Relaxed surfaces of NdCuSb2 (P4/nmm)

Miller indices refer to the conventional cell with roughly a = 4.3 Å, c = 10.2 Å. A slab's termination, or an adsorbate's site, needn't be the most stable one. Unless it was free, the lattice is the bulk crystal's, which may come from another functional.

A (101) slab (6 Cu, 6 Nd and 12 Sb atoms), relaxed in r2SCAN:
24
Lattice="4.3212 0 0 0 11.1949 0 0 0 26.6725" pbc="T T F"
Sb 1.08 8.256 7.774
Sb 1.08 3.384 8.195
Cu 3.241 8.946 8.871
Nd 3.241 5.976 9.301
Nd 1.08 0.181 9.45
Sb 3.241 2.743 10.066
Cu 1.08 8.33 10.447
Sb 3.241 9.864 11.218
Sb 1.08 6.041 11.688
Sb 1.08 1.763 12.362
Cu 3.241 7.456 12.352
Nd 3.241 4.176 13.155
Nd 1.08 9.874 13.517
Sb 3.241 1.092 14.311
Cu 1.08 6.593 14.32
Sb 3.241 8.009 14.984
Sb 1.08 4.186 15.455
Cu 3.241 5.72 16.226
Sb 1.08 0.112 16.607
Nd 3.241 2.674 17.223
Nd 1.08 8.074 17.372
Cu 1.08 5.104 17.802
Sb 3.241 10.666 18.478
Sb 3.241 5.794 18.899

A (102) slab (8 Cu, 8 Nd and 16 Sb atoms), relaxed in r2SCAN:
32
Lattice="4.3212 0 0 0 13.4664 0 0 0 27.1187" pbc="T T F"
Sb 1.08 4.481 7.681
Nd 1.08 1.25 8.133
Sb 1.08 8.711 8.192
Cu 1.08 11.211 8.249
Sb 3.241 12.52 8.543
Cu 3.241 9.893 9.3
Sb 3.241 3.411 9.375
Nd 3.241 6.658 9.434
Cu 1.08 8.67 10.841
Nd 1.08 11.968 11.127
Sb 1.08 1.89 11.208
Sb 1.08 6.069 11.723
Sb 3.241 9.749 11.988
Sb 3.241 0.535 12.719
Cu 3.241 7.196 12.748
Nd 3.241 3.895 12.784
Nd 1.08 9.171 14.335
Cu 1.08 5.871 14.37
Sb 1.08 12.532 14.4
Sb 1.08 3.318 15.131
Sb 3.241 6.998 15.396
Sb 3.241 11.177 15.911
Nd 3.241 1.098 15.992
Cu 3.241 4.396 16.277
Nd 1.08 6.409 17.685
Sb 1.08 9.656 17.744
Cu 1.08 3.174 17.819
Sb 1.08 0.546 18.576
Cu 3.241 1.856 18.87
Sb 3.241 4.356 18.926
Nd 3.241 11.817 18.986
Sb 3.241 8.585 19.438

A (112) slab (8 Cu, 8 Nd and 16 Sb atoms), relaxed in r2SCAN with the first 16 atoms held:
32
Lattice="6.1111 0 0 0 12 0 0 0 24.473" pbc="T T F"
Sb 3.056 9.433 10.39
Sb 1.528 1.332 10.922
Sb 4.583 1.332 10.922
Nd 0 4.308 10.908
Cu 1.528 7.332 10.922
Cu 4.583 7.332 10.922
Nd 0 10.355 10.936
Sb 3.056 5.231 11.454
Sb 0 7.877 13.019
Nd 3.056 2.752 13.537
Cu 1.528 5.776 13.551
Cu 4.583 5.776 13.551
Nd 3.056 8.799 13.565
Sb 1.528 11.776 13.551
Sb 4.583 11.776 13.551
Sb 0 3.675 14.083
Sb 0 10.886 7.621
Sb 1.493 2.857 8.245
Sb 4.618 2.857 8.245
Nd 3.056 11.869 8.375
Nd 3.056 5.782 8.49
Sb 0 6.647 8.583
Cu 1.278 8.872 8.637
Cu 4.833 8.872 8.637
Cu 1.777 4.236 15.836
Cu 4.334 4.236 15.836
Sb 3.056 6.461 15.89
Nd 0 7.326 15.983
Nd 0 1.238 16.098
Sb 1.563 10.25 16.228
Sb 4.549 10.25 16.228
Sb 3.056 2.222 16.852

A (111) slab (16 Cu, 16 Nd and 32 Sb atoms), relaxed in r2SCAN:
64
Lattice="6.1111 0 0 0 21.5397 0 0 0 27.24" pbc="T T F"
Sb 3.056 18.228 8.149
Cu 1.806 20.367 8.436
Cu 4.306 20.367 8.436
Nd 0 17.396 8.543
Nd 3.056 7.276 8.986
Sb 0 8.243 9.04
Sb 1.588 14.545 9.051
Sb 4.523 14.545 9.051
Sb 1.473 4.365 9.243
Sb 4.639 4.365 9.243
Sb 0 0.321 9.324
Sb 3.056 10.676 9.652
Nd 3.056 1.457 9.876
Nd 0 11.695 10.026
Cu 1.287 19.797 10.745
Cu 4.824 19.797 10.745
Cu 1.523 9.04 11.027
Cu 4.588 9.04 11.027
Nd 3.056 16.704 11.191
Nd 0 6.218 11.64
Sb 0 17.672 11.563
Sb 1.492 13.908 12.027
Sb 4.619 13.908 12.027
Sb 1.56 3.343 12.102
Sb 4.551 3.343 12.102
Sb 3.056 7.179 12.102
Sb 3.056 20.939 12.31
Nd 0 0.446 12.699
Sb 0 10.116 12.857
Nd 3.056 11.122 12.957
Cu 1.629 18.935 13.273
Cu 4.482 18.935 13.273
Cu 1.426 8.173 13.967
Cu 4.685 8.173 13.967
Nd 0 15.986 14.283
Sb 3.056 16.992 14.383
Nd 3.056 5.123 14.541
Sb 0 6.169 14.93
Sb 1.496 2.225 15.138
Sb 4.616 2.225 15.138
Sb 0 19.929 15.138
Sb 1.563 13.2 15.213
Sb 4.548 13.2 15.213
Nd 3.056 20.89 15.6
Sb 3.056 9.436 15.677
Nd 0 10.404 16.049
Cu 1.533 18.068 16.213
Cu 4.579 18.068 16.213
Cu 1.769 7.311 16.495
Cu 4.342 7.311 16.495
Nd 3.056 15.413 17.214
Nd 0 4.111 17.364
Sb 0 16.433 17.588
Sb 3.056 5.248 17.916
Sb 1.583 1.204 17.997
Sb 4.528 1.204 17.997
Sb 1.468 12.564 18.189
Sb 4.643 12.564 18.189
Sb 3.056 18.866 18.2
Nd 0 19.832 18.254
Nd 3.056 9.712 18.697
Cu 1.25 6.742 18.804
Cu 4.861 6.742 18.804
Sb 0 8.88 19.091

A (103) slab (8 Cu, 8 Nd and 16 Sb atoms), relaxed in r2SCAN:
32
Lattice="4.3212 0 0 0 16.5744 0 0 0 24.9438" pbc="T T F"
Sb 1.08 7.886 7.718
Sb 3.241 2.499 7.83
Cu 1.08 10.387 8.132
Sb 1.08 0.787 8.702
Nd 3.241 5.743 8.67
Sb 3.241 11.657 8.678
Nd 1.08 13.935 8.686
Cu 3.241 8.941 8.91
Cu 1.08 7.326 10.344
Sb 3.241 15.615 10.489
Sb 1.08 4.595 10.619
Nd 3.241 2.244 11.103
Nd 1.08 10.594 11.101
Sb 3.241 8.244 11.581
Cu 3.241 5.586 11.789
Sb 1.08 13.954 11.804
Sb 3.241 12.111 13.14
Cu 1.08 3.903 13.155
Sb 1.08 1.246 13.362
Nd 1.08 7.246 13.841
Nd 3.241 15.47 13.843
Sb 3.241 4.895 14.325
Sb 1.08 10.449 14.455
Cu 3.241 2.164 14.6
Cu 1.08 0.549 16.034
Sb 3.241 8.703 16.242
Nd 1.08 3.747 16.273
Nd 3.241 12.129 16.258
Sb 1.08 14.407 16.266
Cu 3.241 15.677 16.811
Sb 1.08 6.991 17.114
Sb 3.241 1.604 17.226

A (201) slab (10 Cu, 10 Nd and 20 Sb atoms), relaxed in r2SCAN:
40
Lattice="4.3212 0 0 0 21.1018 0 0 0 26.0941" pbc="T T F"
Sb 1.08 4.426 7.576
Nd 3.241 6.917 8.456
Sb 1.08 19.039 8.461
Sb 3.241 10.497 8.777
Cu 1.08 9.315 9.238
Cu 3.241 19.976 9.278
Nd 1.08 1.351 9.439
Sb 3.241 3.916 9.605
Sb 1.08 14.502 9.879
Nd 3.241 17.183 10.482
Sb 1.08 7.255 10.678
Cu 3.241 8.929 10.942
Cu 1.08 19.611 11.095
Nd 1.08 11.538 11.285
Sb 3.241 0.143 11.442
Sb 3.241 14.177 11.8
Sb 1.08 3.439 11.944
Nd 3.241 5.847 12.433
Sb 1.08 17.585 12.81
Cu 1.08 8.54 13.009
Cu 3.241 19.131 13.085
Sb 3.241 10.086 13.284
Nd 1.08 0.721 13.661
Sb 3.241 3.13 14.15
Sb 1.08 13.494 14.294
Sb 1.08 6.426 14.652
Nd 3.241 16.133 14.809
Cu 3.241 8.059 15
Cu 1.08 18.742 15.152
Sb 3.241 20.416 15.416
Nd 1.08 10.488 15.612
Sb 3.241 13.168 16.215
Sb 1.08 2.652 16.489
Nd 3.241 5.218 16.655
Cu 1.08 7.695 16.816
Cu 3.241 18.356 16.856
Sb 1.08 17.173 17.317
Sb 3.241 8.632 17.633
Nd 1.08 20.754 17.638
Sb 3.241 2.143 18.518

A (113) slab (20 Cu, 20 Nd and 40 Sb atoms), relaxed in r2SCAN:
80
Lattice="12.2222 0 0 3.0556 13.8088 0 0 0 26.946" pbc="T T F"
Sb 1.369 2.005 7.841
Sb 10.749 2.052 7.871
Sb 12.216 5.549 8.523
Nd 2.978 4.849 8.6
Nd 9.217 4.885 8.605
Sb 6.093 5.184 8.608
Sb 12.225 9.829 8.623
Sb 6.087 9.716 8.667
Cu 4.871 7.471 9.175
Cu 7.307 7.475 9.176
Cu 10.963 7.692 9.227
Cu 13.491 7.686 9.22
Nd 3.062 10.634 9.527
Nd 9.111 10.586 9.498
Sb 4.617 13.683 9.823
Sb 13.664 13.671 9.838
Sb 10.708 13.59 9.94
Sb 7.555 13.627 9.952
Nd 6.094 2.656 10.729
Nd 12.208 2.758 10.676
Cu 1.286 5.69 11.005
Cu 10.928 5.687 11.011
Sb 3.076 7.699 10.981
Sb 9.133 7.684 10.964
Cu 4.812 5.625 11.065
Cu 7.39 5.625 11.062
Sb 3.041 3.583 11.341
Sb 9.16 3.573 11.332
Nd 6.115 8.707 11.803
Nd 12.225 8.707 11.859
Sb 7.643 11.659 12.228
Sb 10.689 11.678 12.196
Sb 4.534 11.571 12.332
Sb 13.76 11.586 12.315
Nd 3.039 0.716 12.844
Nd 9.184 0.713 12.834
Sb 12.219 5.825 13.293
Sb 6.114 5.889 13.345
Cu 4.63 3.698 13.425
Cu 7.6 3.695 13.431
Cu 1.481 3.636 13.521
Cu 10.734 3.639 13.515
Sb 12.22 1.444 13.601
Sb 6.114 1.509 13.653
Nd 3.072 6.618 14.102
Nd 9.149 6.621 14.112
Sb 4.633 9.572 14.614
Sb 7.629 9.557 14.631
Sb 10.7 9.464 14.75
Sb 13.746 9.483 14.718
Nd 3.052 12.436 15.143
Nd 9.164 12.435 15.087
Sb 3.07 3.751 15.605
Sb 9.173 3.761 15.614
Cu 4.825 1.644 15.941
Cu 7.406 1.647 15.935
Cu 1.299 1.709 15.881
Cu 10.943 1.708 15.884
Sb 6.09 13.443 15.965
Sb 12.256 13.458 15.982
Nd 12.24 4.678 16.217
Nd 6.125 4.576 16.27
Sb 13.834 7.516 16.994
Sb 10.681 7.553 17.006
Sb 4.55 7.46 17.123
Sb 7.725 7.472 17.108
Nd 6.105 10.509 17.419
Nd 12.278 10.557 17.448
Cu 7.898 13.457 17.726
Cu 10.426 13.451 17.719
Cu 4.296 13.671 17.771
Cu 14.082 13.668 17.77
Sb 12.24 2.15 18.338
Nd 9.116 2.449 18.341
Nd 3.133 2.485 18.346
Sb 9.164 11.314 18.323
Sb 3.08 11.427 18.279
Sb 6.117 1.784 18.423
Sb 4.742 5.329 19.105
Sb 7.585 5.282 19.075
